Relaxed point defects in AgLi3Y4Se2S6 (R-3m)

Each is one defect in a periodic cell, named by the atoms that it adds and removes. Nearby atoms may have rearranged, and its site needn't be the most stable one. Unless it was free, the lattice is the bulk crystal's, which may come from another functional.

One S vacancy (Ag4Li12S23Se8Y16, charge +2), loosely relaxed in r2SCAN:
63
Lattice="0 9.1657 6.2842 7.9378 -4.5829 6.2842 7.9378 4.5829 -6.2842" pbc="T T T"
S 5.973 3.44 -4.646
S 8.011 6.919 -4.582
Y 5.965 5.729 -3.137
Se 8.003 4.627 -1.492
Li 6 3.392 -0.068
Ag 7.965 -0.02 0.039
Li 11.893 -0.007 0.028
Ag 15.821 0.028 -0.032
Li 9.916 3.416 0
Ag 12.03 6.801 0.116
Li 7.748 6.762 0.171
Li 9.918 10.548 0.161
Se 7.968 9.151 1.425
Se 3.937 2.312 1.478
Se 11.921 2.306 1.47
S 5.934 -1.151 1.63
S 9.939 -1.152 1.628
S 7.938 2.317 1.634
S 9.921 5.747 1.602
S 6.038 5.77 1.565
S 13.856 5.755 1.593
S 3.981 9.154 1.641
S 11.896 9.163 1.606
S 9.934 12.516 1.566
S 1.984 5.653 1.701
Y 1.99 0.938 2.949
Y 4.155 4.687 2.941
Y 15.711 4.681 3.02
Y 7.947 -2.281 3.129
Y 11.906 -2.285 3.137
Y 5.954 1.148 3.12
Y 9.924 1.135 3.133
Y 1.992 8.018 3.148
Y 7.975 4.578 3.169
Y 11.871 4.575 3.172
Y 9.926 8.021 3.164
Y 5.97 8.062 3.172
Y 13.883 8.061 3.176
Y 7.91 11.428 3.169
Y 11.936 11.432 3.168
S 3.912 0.057 4.623
S 5.873 3.464 4.622
S 13.939 3.461 4.65
S 11.922 0.006 4.662
S 9.907 3.434 4.676
S 7.936 6.868 4.654
S 5.943 10.321 4.679
S 9.927 10.321 4.653
Se 7.922 0.012 4.824
Se 3.963 6.798 4.79
Se 11.91 6.875 4.825
Li 5.924 -1.173 6.224
Li 7.964 2.323 6.238
Li 4.034 9.151 6.221
Li 9.909 -1.164 6.255
Ag 11.822 2.307 6.269
Li 5.955 5.711 6.275
Li 9.922 5.749 6.309
Li 13.883 5.717 6.281
Se 7.935 4.568 7.754
S 7.945 2.24 10.932
S 9.926 5.721 10.947
S 5.953 5.749 10.962

One S vacancy (Ag4Li12S23Se8Y16, charge +1, atomic moments summing to 0.4 μB), loosely relaxed in r2SCAN:
63
Lattice="0 9.1657 6.2842 7.9378 -4.5829 6.2842 7.9378 4.5829 -6.2842" pbc="T T T"
S 5.965 3.434 -4.651
S 9.926 3.428 -4.662
S 7.972 6.89 -4.635
Y 7.933 2.286 -3.131
Y 5.962 5.731 -3.148
Se 7.973 4.622 -1.472
Li 5.988 3.379 -0.057
Ag 7.971 -0.024 0.037
Li 11.889 -0.012 0.018
Li 9.913 3.423 -0.002
Li 5.953 10.295 -0.01
Li 7.725 6.755 0.16
Se 7.959 9.157 1.433
Se 3.972 2.293 1.453
Se 11.917 2.297 1.459
S 5.945 -1.151 1.625
S 9.941 -1.152 1.625
S 7.943 2.308 1.627
S 1.988 5.698 1.648
S 5.968 5.737 1.623
S 9.921 5.74 1.603
S 13.902 5.727 1.615
S 3.982 9.164 1.634
S 11.902 9.167 1.607
Y 3.976 -2.292 3.148
Y 11.91 -2.289 3.138
Y 2 1.085 3.066
Y 5.962 1.144 3.124
Y 9.93 1.142 3.134
Y 4.031 4.605 3.062
Y 7.945 4.582 3.149
Y 11.906 4.578 3.146
Y 1.99 8.019 3.137
Y 9.925 8.023 3.141
Y 5.96 8.032 3.155
S 3.948 0.033 4.642
S 11.919 0 4.649
S 5.911 3.445 4.642
S 13.934 3.447 4.649
S 7.939 6.87 4.648
S 9.928 10.318 4.648
S 9.911 3.445 4.654
S 5.948 10.318 4.665
Se 7.935 0.004 4.815
Se 3.954 6.828 4.812
Se 11.911 6.874 4.814
Ag 7.878 -4.545 6.237
Li 5.94 -1.177 6.237
Li 7.971 2.314 6.248
Li 4.04 9.167 6.233
Li 9.915 -1.167 6.267
Ag 4.051 2.239 6.346
Ag 11.814 2.305 6.255
Li 5.949 5.715 6.278
Li 9.925 5.756 6.299
Li 1.974 5.986 6.438
Se 7.942 4.577 7.743
Y 7.887 0.031 9.369
Y 5.961 3.446 9.433
Y 7.947 6.876 9.415
S 7.955 2.252 10.933
S 5.944 5.742 10.937
S 9.93 5.724 10.935

One Se vacancy (Ag4Li12S24Se7Y16, charge +2), loosely relaxed in r2SCAN:
63
Lattice="0 9.1657 6.2842 7.9378 -4.5829 6.2842 7.9378 4.5829 -6.2842" pbc="T T T"
S 6.017 3.477 -4.574
S 9.855 3.476 -4.575
S 7.935 6.799 -4.575
Y 3.978 2.309 -3.135
Y 11.879 2.304 -3.135
Y 7.933 9.145 -3.137
S 9.862 1.193 -1.634
Li 9.995 3.387 0.135
Li 5.909 3.347 0.152
Li 7.95 6.958 0.155
Se 4.012 2.318 1.424
Se 11.863 2.317 1.423
Se 7.937 9.118 1.423
S 5.929 -1.136 1.648
S 9.945 -1.136 1.643
S 7.938 2.338 1.571
S 1.983 5.707 1.642
S 5.996 5.704 1.569
S 9.883 5.708 1.571
S 13.896 5.705 1.644
S 3.989 9.182 1.648
S 11.886 9.181 1.648
Y 2.132 1.234 2.998
Y 13.737 1.236 3.008
Y 7.938 11.284 2.997
Y 3.982 4.615 3.147
Y 7.933 4.588 3.148
Y 5.937 7.989 3.148
Y 5.98 1.145 3.155
Y 9.89 1.142 3.153
Y 11.893 4.613 3.151
Y 9.935 7.999 3.155
S 3.901 0.026 4.647
S 11.962 0.024 4.645
S 1.967 3.376 4.643
S 5.946 3.439 4.639
S 9.916 3.441 4.635
S 13.896 3.377 4.648
S 7.934 6.876 4.64
S 5.996 10.359 4.643
Se 7.931 0.004 4.836
Se 3.967 6.876 4.833
Se 11.898 6.875 4.836
Li 5.878 -1.064 6.232
Li 10 -1.057 6.224
Li 2.008 5.629 6.219
Li 13.852 5.62 6.225
Li 4.089 9.195 6.221
Li 11.824 9.187 6.233
Li 7.927 2.291 6.31
Li 5.95 5.734 6.304
Li 9.925 5.725 6.311
Ag 11.836 2.335 6.379
Ag 4.051 2.35 6.381
Ag 7.936 9.053 6.386
Se 7.935 4.585 7.758
Y 5.961 3.443 9.437
Y 9.908 3.444 9.436
Y 7.94 6.865 9.436
S 7.934 2.252 10.948
S 5.911 5.753 10.946
S 9.953 5.748 10.952
Ag 7.933 4.584 12.342

One Se vacancy (Ag4Li12S24Se7Y16, charge +1, atomic moments summing to 0.4 μB), loosely relaxed in r2SCAN:
63
Lattice="0 9.1657 6.2842 7.9378 -4.5829 6.2842 7.9378 4.5829 -6.2842" pbc="T T T"
S 5.967 3.45 -4.642
S 9.905 3.447 -4.64
S 7.934 6.857 -4.641
Y 11.89 2.301 -3.146
S 5.97 1.189 -1.632
Li 4.03 0.016 -0.022
Li 11.88 0.004 -0.007
Ag 3.945 6.891 0.044
Li 5.887 3.338 0.091
Li 10.003 3.383 0.092
Li 7.962 6.975 0.099
Se 3.955 2.291 1.458
Se 11.917 2.286 1.454
Se 7.93 9.179 1.458
S 5.941 -1.137 1.642
S 9.932 -1.14 1.639
S 7.936 2.326 1.588
S 1.983 5.717 1.638
S 5.98 5.716 1.595
S 9.893 5.714 1.588
S 13.892 5.717 1.639
S 3.978 9.175 1.64
S 11.893 9.173 1.643
Y 11.915 -2.28 3.136
Y 9.914 1.146 3.147
Y 2.011 1.161 3.087
Y 13.859 1.165 3.098
Y 3.973 4.589 3.141
Y 7.934 4.585 3.134
Y 11.902 4.59 3.146
Y 15.872 4.569 3.135
Y 5.951 8.015 3.143
Y 7.938 11.427 3.085
Y 5.955 1.149 3.151
Y 9.919 8.019 3.151
S 5.949 3.441 4.639
S 9.917 3.44 4.636
S 7.932 6.875 4.639
S 3.919 0.003 4.65
S 11.943 0.003 4.652
S 1.957 3.401 4.651
S 13.906 3.403 4.653
S 9.893 10.354 4.651
Se 7.933 0.01 4.819
Se 3.969 6.874 4.815
Se 11.896 6.873 4.818
Li 5.924 -1.108 6.275
Li 9.952 -1.101 6.27
Ag 4.004 2.319 6.321
Li 7.934 2.289 6.293
Li 1.995 5.675 6.26
Li 5.946 5.734 6.29
Li 9.928 5.722 6.293
Li 13.866 5.683 6.271
Ag 7.938 9.117 6.315
Se 7.934 4.585 7.742
Y 5.965 3.446 9.427
Y 9.904 3.447 9.427
Y 7.936 6.86 9.428
S 7.935 2.264 10.933
S 5.924 5.744 10.933
S 9.943 5.744 10.934
Ag 7.942 4.58 12.466

One Ag vacancy (Ag3Li12S24Se8Y16, charge -1), loosely relaxed in r2SCAN:
63
Lattice="0 9.1657 6.2842 7.9378 -4.5829 6.2842 7.9378 4.5829 -6.2842" pbc="T T T"
S 5.948 3.433 -4.657
S 9.941 3.428 -4.652
S 7.937 6.884 -4.656
Y 7.938 2.318 -3.174
Y 5.974 5.716 -3.17
Y 9.9 5.718 -3.172
Se 7.937 4.582 -1.453
Li 3.73 0.01 -0.009
Ag 7.941 0.001 0
Li 5.941 3.419 -0.039
Li 9.947 3.422 -0.044
Li 7.936 6.899 -0.033
Li 6.059 10.494 -0.002
Se 3.97 2.289 1.457
Se 11.913 2.289 1.455
Se 7.939 9.166 1.457
S 5.963 -1.158 1.636
S 9.915 -1.156 1.635
S 7.938 2.295 1.638
S 1.983 5.738 1.633
S 5.96 5.727 1.634
S 9.921 5.728 1.639
S 13.899 5.736 1.636
S 3.963 9.165 1.635
S 11.922 9.166 1.633
Y 11.907 -2.289 3.138
Y 5.95 1.131 3.138
Y 9.929 1.134 3.137
Y 0.003 4.581 3.14
Y 3.959 4.59 3.139
Y 7.935 4.584 3.139
Y 11.92 4.585 3.139
Y 5.943 8.025 3.144
Y 9.935 8.032 3.139
Y 7.939 -2.304 3.167
Y 1.98 8.023 3.164
Y 13.901 8.023 3.166
S 3.955 0.002 4.638
S 11.917 0.005 4.643
S 1.984 3.426 4.641
S 5.954 3.434 4.641
S 9.916 3.441 4.638
S 13.892 3.425 4.643
S 7.943 6.874 4.641
S 5.961 10.322 4.639
S 9.91 10.323 4.639
Se 7.937 -0.001 4.826
Se 3.963 6.876 4.83
Se 11.905 6.876 4.827
Li 6.067 -1.348 6.274
Li 9.816 -1.331 6.279
Ag 3.966 2.295 6.284
Li 7.946 2.27 6.307
Ag 11.904 2.293 6.284
Li 5.931 5.736 6.319
Li 9.941 5.747 6.316
Li 1.873 5.938 6.279
Li 12.165 9.165 6.277
Se 7.94 4.582 7.74
Y 3.97 6.874 9.423
S 7.939 2.287 10.927
S 5.942 5.734 10.925
S 9.926 5.729 10.932

One Y vacancy (Ag4Li12S24Se8Y15, charge -3), relaxed in r2SCAN:
63
Lattice="0 9.1657 6.2842 7.9378 -4.5829 6.2842 7.9378 4.5829 -6.2842" pbc="T T T"
S 7.971 6.865 -4.656
S 9.942 3.446 -4.635
S 5.954 3.47 -4.633
Y 9.936 5.737 -3.11
Se 7.929 4.555 -1.488
S 6.285 7.942 -1.5
Li 5.889 10.113 -0.061
Li 3.966 0.002 -0.004
Ag 8.065 0.039 0.019
Li 5.827 3.705 0.008
Li 7.942 6.878 -0.006
Li 10.052 10.047 -0.016
Li 9.983 3.637 0.057
Se 3.977 2.284 1.448
Se 11.913 2.352 1.475
S 9.593 5.809 1.492
Se 7.951 9.196 1.481
S 5.943 -1.134 1.645
S 7.919 2.289 1.636
S 2.032 5.726 1.637
S 5.916 5.726 1.647
S 3.969 9.199 1.629
S 11.906 9.156 1.641
S 9.931 -1.108 1.661
Ag 11.903 5.35 1.866
Y 7.939 -2.29 3.139
Y 11.91 -2.268 3.138
Y 0.062 4.582 3.133
Y 3.968 4.583 3.14
Y 7.884 4.586 3.145
Y 9.942 7.932 3.123
Y 13.868 7.93 3.112
Y 5.945 8.014 3.102
Y 11.909 11.438 3.139
Y 7.938 11.458 3.139
Y 5.947 1.156 3.175
Y 9.95 1.238 3.166
Y 13.873 1.234 3.155
Ag 11.914 3.824 4.389
S 3.971 -0.031 4.649
S 11.909 0.012 4.639
S 2.024 3.437 4.635
S 5.912 3.441 4.638
S 5.936 10.303 4.629
S 9.927 10.28 4.624
S 7.906 6.885 4.651
Se 7.949 -0.024 4.795
S 9.601 3.374 4.793
Se 11.905 6.818 4.804
Se 3.966 6.884 4.83
Li 9.999 5.514 6.218
Ag 15.749 9.117 6.247
Li 5.886 -0.936 6.339
Li 10.009 -0.926 6.31
Li 7.928 2.298 6.273
Li 5.87 5.514 6.254
Li 11.907 9.165 6.281
S 6.281 1.211 7.77
Se 7.931 4.61 7.767
Y 9.931 3.423 9.385
S 7.959 2.295 10.927
S 5.947 5.693 10.902
S 9.936 5.718 10.913

One Y vacancy (Ag4Li12S24Se8Y15, charge -2, atomic moments summing to 0.7 μB), relaxed in r2SCAN:
63
Lattice="0 9.1657 6.2842 7.9378 -4.5829 6.2842 7.9378 4.5829 -6.2842" pbc="T T T"
S 5.942 3.489 -4.654
S 7.974 6.867 -4.652
S 9.942 3.437 -4.628
Y 7.939 2.293 -3.144
Y 9.944 5.733 -3.111
Se 7.926 4.558 -1.483
S 6.273 7.963 -1.508
Li 5.935 10.118 -0.054
Li 3.967 0.002 -0.004
Ag 7.994 0.014 0.019
Li 5.822 3.691 0.005
Li 7.943 6.878 -0.007
Li 10.056 10.059 -0.012
Li 9.936 3.627 0.052
Se 3.975 2.285 1.447
S 9.598 5.791 1.499
Se 7.953 9.194 1.479
S 9.944 -1.098 1.632
S 7.918 2.286 1.634
Se 11.915 2.489 1.557
S 2.03 5.732 1.633
S 5.918 5.73 1.634
S 3.969 9.204 1.618
S 5.94 -1.147 1.651
S 11.908 9.138 1.655
Ag 11.908 5.4 1.848
Y 7.939 -2.29 3.139
Y 11.911 -2.266 3.131
Y 0.089 4.584 3.137
Y 3.97 4.585 3.139
Y 7.854 4.583 3.141
Y 9.919 7.942 3.118
Y 13.891 7.941 3.113
Y 5.934 8.015 3.104
Y 11.907 11.434 3.148
Y 5.938 1.151 3.169
Y 9.925 1.223 3.167
Y 13.898 1.222 3.163
Ag 11.908 3.798 4.368
S 11.908 0.029 4.624
S 2.024 3.435 4.644
S 5.913 3.434 4.645
S 7.904 6.881 4.647
S 5.937 10.311 4.622
S 9.938 10.261 4.649
S 3.972 -0.036 4.663
Se 11.902 6.684 4.729
Se 7.95 -0.023 4.797
S 9.603 3.382 4.781
Se 3.967 6.882 4.832
Li 9.951 5.524 6.233
Ag 15.82 9.139 6.25
Li 5.935 -0.948 6.33
Li 10.014 -0.94 6.306
Li 7.929 2.299 6.273
Li 5.866 5.527 6.258
Li 11.907 9.161 6.282
S 6.283 1.204 7.779
Se 7.929 4.609 7.767
Y 9.942 3.429 9.391
S 7.962 2.297 10.929
S 5.934 5.682 10.932
S 9.938 5.73 10.91

One interstitial S atom (Ag4Li12S25Se8Y16, charge -2), loosely relaxed in r2SCAN:
65
Lattice="0 9.1657 6.2842 7.9378 -4.5829 6.2842 7.9378 4.5829 -6.2842" pbc="T T T"
S 5.942 3.429 -4.618
S 9.908 3.483 -4.598
S 7.97 6.836 -4.597
Y 3.97 2.289 -3.119
Y 9.908 5.719 -3.094
Y 11.906 2.316 -2.977
Y 7.965 9.149 -2.978
S 9.899 8.035 -1.584
Se 7.891 4.558 -1.46
Li 3.974 -0.013 0.064
Li 1.974 3.445 0.066
Li 5.965 3.44 0.063
Li 9.703 3.396 0.174
Li 7.795 6.717 0.167
Se 11.911 2.256 1.417
Se 7.91 9.183 1.419
Se 3.972 2.29 1.499
S 9.478 5.481 1.565
S 11.911 6.873 1.579
S 9.946 -1.157 1.663
S 5.973 -1.102 1.686
S 7.912 2.254 1.685
S 2.036 5.722 1.687
S 5.909 5.721 1.686
S 3.973 9.183 1.665
Y 11.912 4.679 2.935
Y 10.01 7.969 2.936
Y 5.969 1.141 3.193
Y 9.938 1.159 3.154
Y 13.88 1.161 3.156
Y 3.973 4.6 3.191
Y 5.975 8.025 3.158
Y 7.948 11.437 3.156
Y 7.914 4.568 3.309
S 9.99 3.437 4.643
S 13.826 3.435 4.647
S 7.973 6.933 4.647
S 9.887 10.251 4.647
S 3.971 -0.027 4.695
S 11.909 -0.011 4.673
S 5.975 3.448 4.704
S 5.945 10.32 4.674
Se 7.983 -0.027 4.82
Se 3.967 6.926 4.823
Se 11.913 6.873 4.871
Ag 3.965 2.291 5.483
Li 9.972 5.75 6.25
Ag 11.91 2.341 6.298
Li 13.853 5.752 6.25
Ag 7.98 9.137 6.312
Li 11.916 9.11 6.254
Ag 15.84 9.138 6.293
Li 8.08 2.132 6.45
Li 6.17 -1.19 6.455
Li 2.054 5.931 6.455
Li 5.881 5.934 6.454
Se 7.971 4.598 7.7
S 6.404 0.889 7.851
S 3.962 5.095 7.853
Y 5.873 3.385 9.217
Y 9.906 3.446 9.44
Y 7.938 6.854 9.436
S 7.908 2.349 10.929
S 5.988 5.671 10.924
S 9.932 5.735 10.959

One interstitial S atom (Ag4Li12S25Se8Y16, charge -1, atomic moments summing to 0.7 μB), loosely relaxed in r2SCAN:
65
Lattice="0 9.1657 6.2842 7.9378 -4.5829 6.2842 7.9378 4.5829 -6.2842" pbc="T T T"
S 5.942 3.432 -4.619
S 9.937 3.442 -4.617
S 7.952 6.85 -4.62
Y 3.966 2.292 -3.11
Y 9.91 5.721 -3.141
Y 11.925 2.328 -2.988
Y 7.952 9.156 -3.031
Se 7.916 4.572 -1.469
Li 3.984 -0.015 0.038
Li 1.983 3.439 0.039
Li 5.971 3.432 0.035
Ag 3.984 6.926 0.036
Ag 7.907 13.708 0.031
Ag 7.985 -0.033 0.068
Li 9.722 3.304 0.129
Li 7.845 6.723 0.157
Se 11.919 2.277 1.438
Se 3.983 2.283 1.479
S 11.604 7.081 1.525
Se 7.95 9.16 1.45
S 9.601 5.419 1.57
S 9.948 -1.159 1.662
S 5.976 -1.119 1.676
S 7.927 2.256 1.675
S 2.012 5.729 1.663
S 5.956 5.716 1.665
S 3.969 9.181 1.665
Y 11.906 4.703 2.967
Y 3.971 4.596 3.142
Y 5.95 8.027 3.139
Y 7.931 11.457 3.14
Y 5.974 1.136 3.169
Y 9.948 1.151 3.166
Y 13.875 1.168 3.167
Y 9.898 8.03 3.163
Y 7.915 4.546 3.289
S 9.998 3.448 4.645
S 1.959 3.452 4.646
S 13.832 3.458 4.641
S 3.974 -0.031 4.685
S 11.916 -0.009 4.683
S 5.982 3.447 4.687
S 7.929 6.9 4.683
S 5.955 10.311 4.664
S 9.893 10.301 4.683
Se 7.969 -0.019 4.827
Se 3.967 6.898 4.814
Se 11.909 6.873 4.891
Ag 3.988 2.279 5.451
Li 9.981 5.705 6.298
Li 13.874 5.737 6.259
Li 11.956 9.124 6.303
Li 2.066 5.889 6.44
Li 5.977 5.968 6.403
Li 6.155 -1.177 6.46
Li 8.061 2.136 6.455
Se 7.958 4.58 7.722
S 4.081 5.026 7.849
S 6.263 0.966 7.867
Y 5.856 3.382 9.257
Y 9.896 3.442 9.45
Y 7.948 6.85 9.448
S 7.894 2.33 10.926
S 5.983 5.66 10.931
S 9.934 5.725 10.968

One interstitial Se atom (Ag4Li12S24Se9Y16, charge -2), loosely relaxed in r2SCAN:
65
Lattice="0 9.1657 6.2842 7.9378 -4.5829 6.2842 7.9378 4.5829 -6.2842" pbc="T T T"
Ag 7.919 4.562 -6.243
S 5.938 3.428 -4.616
S 9.903 3.474 -4.602
S 7.96 6.836 -4.602
Y 3.974 2.295 -3.106
Y 9.903 5.717 -3.122
Y 11.908 2.313 -2.96
Y 7.964 9.15 -2.961
Se 7.9 4.563 -1.471
Ag 7.969 -0.025 0.049
Ag 3.97 6.907 0.045
Li 3.971 -0.026 0.062
Li 5.975 3.447 0.056
Li 1.965 3.451 0.06
Li 9.708 3.413 0.175
Li 7.799 6.718 0.165
Se 11.909 2.259 1.418
Se 7.909 9.183 1.417
Se 3.972 2.29 1.469
Se 11.919 6.869 1.487
S 9.456 5.48 1.585
S 9.949 -1.16 1.666
S 5.976 -1.113 1.68
S 7.926 2.256 1.678
S 2.031 5.728 1.683
S 5.913 5.731 1.679
S 3.972 9.188 1.674
Y 11.918 4.652 2.981
Y 9.989 7.985 2.973
Y 5.974 1.139 3.161
Y 9.941 1.154 3.155
Y 13.877 1.156 3.157
Y 3.976 4.605 3.16
Y 5.981 8.026 3.159
Y 7.943 11.435 3.159
Y 7.912 4.568 3.321
S 3.972 -0.036 4.678
S 11.908 -0.01 4.676
S 9.988 3.431 4.654
S 13.829 3.426 4.665
S 1.954 3.458 4.684
S 5.983 3.453 4.688
S 7.968 6.932 4.662
S 5.941 10.317 4.678
S 9.882 10.26 4.663
Se 7.973 -0.022 4.81
Se 3.966 6.919 4.812
Se 11.912 6.872 4.874
Ag 3.966 2.293 5.317
Li 9.982 5.761 6.28
Li 13.836 5.759 6.286
Li 11.911 9.095 6.286
Li 6.166 -1.183 6.458
Li 8.074 2.132 6.45
Li 2.054 5.927 6.454
Li 5.871 5.922 6.454
Se 7.969 4.599 7.698
S 6.427 0.878 7.867
S 3.954 5.111 7.866
Y 5.902 3.398 9.268
Y 9.901 3.446 9.438
Y 7.939 6.853 9.436
S 7.918 2.347 10.949
S 5.994 5.68 10.942
S 9.935 5.734 10.958

One interstitial Se atom (Ag4Li12S24Se9Y16, charge -1, atomic moments summing to 0.7 μB), loosely relaxed in r2SCAN:
65
Lattice="0 9.1657 6.2842 7.9378 -4.5829 6.2842 7.9378 4.5829 -6.2842" pbc="T T T"
Ag 7.92 4.544 -6.208
S 5.937 3.43 -4.622
S 9.936 3.434 -4.626
S 7.94 6.857 -4.628
Y 9.903 5.719 -3.167
Y 3.975 2.289 -3.095
Y 11.942 2.327 -2.993
Y 7.941 9.164 -3.033
S 9.892 1.172 -1.579
Se 7.92 4.572 -1.483
Li 3.986 -0.022 0.03
Li 1.979 3.442 0.032
Li 5.978 3.433 0.025
Ag 7.982 -0.028 0.111
Li 9.725 3.265 0.112
Ag 3.987 6.914 0.08
Li 7.858 6.715 0.155
Se 11.923 2.267 1.441
Se 3.985 2.283 1.457
Se 11.535 7.104 1.471
Se 7.967 9.15 1.462
S 9.584 5.349 1.553
S 9.954 -1.163 1.673
S 5.988 -1.111 1.672
S 7.928 2.245 1.673
S 2 5.735 1.653
S 5.963 5.72 1.656
S 3.968 9.186 1.664
Y 11.89 4.679 2.987
Y 3.969 4.605 3.117
Y 5.941 8.03 3.13
Y 7.923 11.463 3.13
Y 5.975 1.135 3.154
Y 9.954 1.159 3.168
Y 13.872 1.171 3.17
Y 7.924 4.534 3.288
Y 9.854 8.055 3.276
S 1.951 3.457 4.614
S 3.968 -0.041 4.671
S 11.915 -0.012 4.686
S 9.994 3.441 4.665
S 5.987 3.458 4.673
S 13.832 3.457 4.652
S 7.899 6.883 4.707
S 5.96 10.307 4.664
Se 7.967 -0.017 4.824
Se 3.97 6.896 4.799
Se 11.911 6.873 4.904
Ag 3.991 2.277 5.328
Li 10.003 5.698 6.338
Li 13.868 5.74 6.283
Li 11.974 9.109 6.344
Li 2.082 5.882 6.439
Li 6.011 5.985 6.389
Li 6.144 -1.169 6.456
Li 8.049 2.142 6.451
Se 7.969 4.582 7.725
S 4.136 5.074 7.833
S 6.251 0.974 7.874
Y 5.866 3.407 9.274
Y 9.891 3.441 9.453
Y 7.942 6.843 9.45
S 7.894 2.331 10.936
S 5.988 5.667 10.95
S 9.936 5.727 10.969

One interstitial Li atom (Ag4Li13S24Se8Y16, charge +1), loosely relaxed in r2SCAN:
65
Lattice="0 9.1657 6.2842 7.9378 -4.5829 6.2842 7.9378 4.5829 -6.2842" pbc="T T T"
Y 7.933 2.36 -3.191
S 9.905 1.227 -1.664
S 5.932 1.244 -1.648
S 9.859 8.067 -1.563
Se 7.883 4.652 -1.497
Li 11.924 0.06 -0.083
Li 9.925 3.498 -0.084
Li 3.984 0.089 0.039
Li 6.249 3.124 -0.045
Li 7.939 6.923 0.007
Ag 11.906 6.875 0.021
Ag 7.909 13.641 0.046
Li 9.913 10.393 0.058
Ag 3.961 4.923 0.438
Se 11.91 2.371 1.352
Se 7.911 9.228 1.447
Se 3.973 2.384 1.519
S 1.998 -1.054 1.627
S 5.94 -1.05 1.622
S 9.929 -1.101 1.553
S 13.882 -1.093 1.558
S 0.033 2.377 1.605
S 7.902 2.377 1.604
S 9.876 5.809 1.584
S 3.968 9.184 1.622
S 1.998 5.825 1.726
S 5.939 5.817 1.73
Y 9.899 1.229 3.005
Y 13.907 1.234 3.012
Y 11.905 4.673 3.008
Y 3.969 -2.228 3.133
Y 7.938 -2.211 3.096
Y 9.919 8.104 3.108
Y 1.975 1.211 3.174
Y 5.967 1.206 3.179
Y 7.954 4.643 3.15
Y 5.958 8.108 3.188
Y 3.966 4.641 3.419
S 11.905 0.085 4.367
S 5.964 -3.361 4.616
S 9.932 -3.338 4.632
S 3.967 0.063 4.646
S 9.974 3.491 4.593
S 13.836 3.496 4.598
S 7.952 6.929 4.641
S 6.011 3.484 4.72
Se 7.988 0.07 4.79
Se 11.904 6.927 4.759
Se 3.968 6.994 4.906
Li 11.892 3.029 6.066
Li 9.627 -1.457 6.235
Li 5.965 -1.103 6.2
Li 13.946 5.83 6.209
Li 9.869 5.851 6.219
Li 7.931 2.345 6.29
Li 5.967 5.822 6.346
Ag 7.967 9.096 6.291
Se 7.969 4.646 7.734
S 6.003 1.22 7.868
S 3.969 4.67 7.889
Y 11.904 6.904 9.331
Y 7.925 0.064 9.434
Y 5.952 3.516 9.389
Y 9.92 3.52 9.477
S 7.921 2.348 10.927

One interstitial Ag atom (Ag5Li12S24Se8Y16, charge +1), loosely relaxed in r2SCAN:
65
Lattice="0 9.1657 6.2842 7.9378 -4.5829 6.2842 7.9378 4.5829 -6.2842" pbc="T T T"
S 9.929 3.451 -4.65
Y 3.967 2.324 -3.114
Y 7.947 2.307 -3.144
S 5.954 1.199 -1.59
Se 7.905 4.611 -1.495
Li 9.887 3.394 -0.093
Ag 0.054 0.08 0.046
Ag 7.899 0.057 0.03
Li 6.062 3.314 0.007
Li 7.968 6.889 -0.011
Li 9.942 10.289 0.048
Li 6.205 10.689 0.001
Li 3.97 0.014 0.062
Ag 3.966 5.938 0.273
Se 11.908 2.265 1.34
Se 3.969 2.342 1.475
S 9.865 5.774 1.543
Se 7.898 9.18 1.463
S 5.952 -1.13 1.634
S 0.025 2.33 1.596
S 7.912 2.328 1.596
S 11.907 9.186 1.618
S 5.944 12.581 1.593
S 1.941 5.784 1.702
S 5.997 5.778 1.699
S 3.968 9.166 1.887
Y 11.906 4.612 2.851
Y 9.904 1.145 3.026
Y 13.907 1.146 3.025
Y 3.968 -2.277 3.137
Y 7.931 -2.279 3.14
Y 1.992 1.16 3.147
Y 5.945 1.163 3.147
Y 7.942 4.597 3.128
Y 9.918 8.043 3.093
Y 3.97 4.595 3.23
Y 1.945 8.042 3.261
Y 5.988 8.039 3.26
S 11.906 0.034 4.507
S 9.922 3.421 4.505
S 13.884 3.417 4.51
S 3.969 0.004 4.641
S 9.923 10.306 4.634
S 9.918 -3.387 4.698
S 1.951 3.456 4.666
S 5.983 3.454 4.667
Se 11.901 6.833 4.75
S 7.979 6.874 4.664
S 15.831 6.877 4.666
Se 7.965 0.028 4.79
Se 3.965 6.886 4.888
Ag 11.905 4.115 5.846
Li 5.989 -1.186 6.195
Ag 3.972 2.312 6.229
Li 11.909 9.139 6.229
Li 9.816 -1.268 6.289
Li 7.916 2.308 6.276
Li 5.939 5.713 6.326
Li 9.659 6.11 6.276
Se 7.979 4.596 7.745
S 6.012 1.19 7.829
S 9.935 7.998 7.88
Y 7.929 0.016 9.418
Y 5.958 3.46 9.378
S 5.947 5.727 10.916
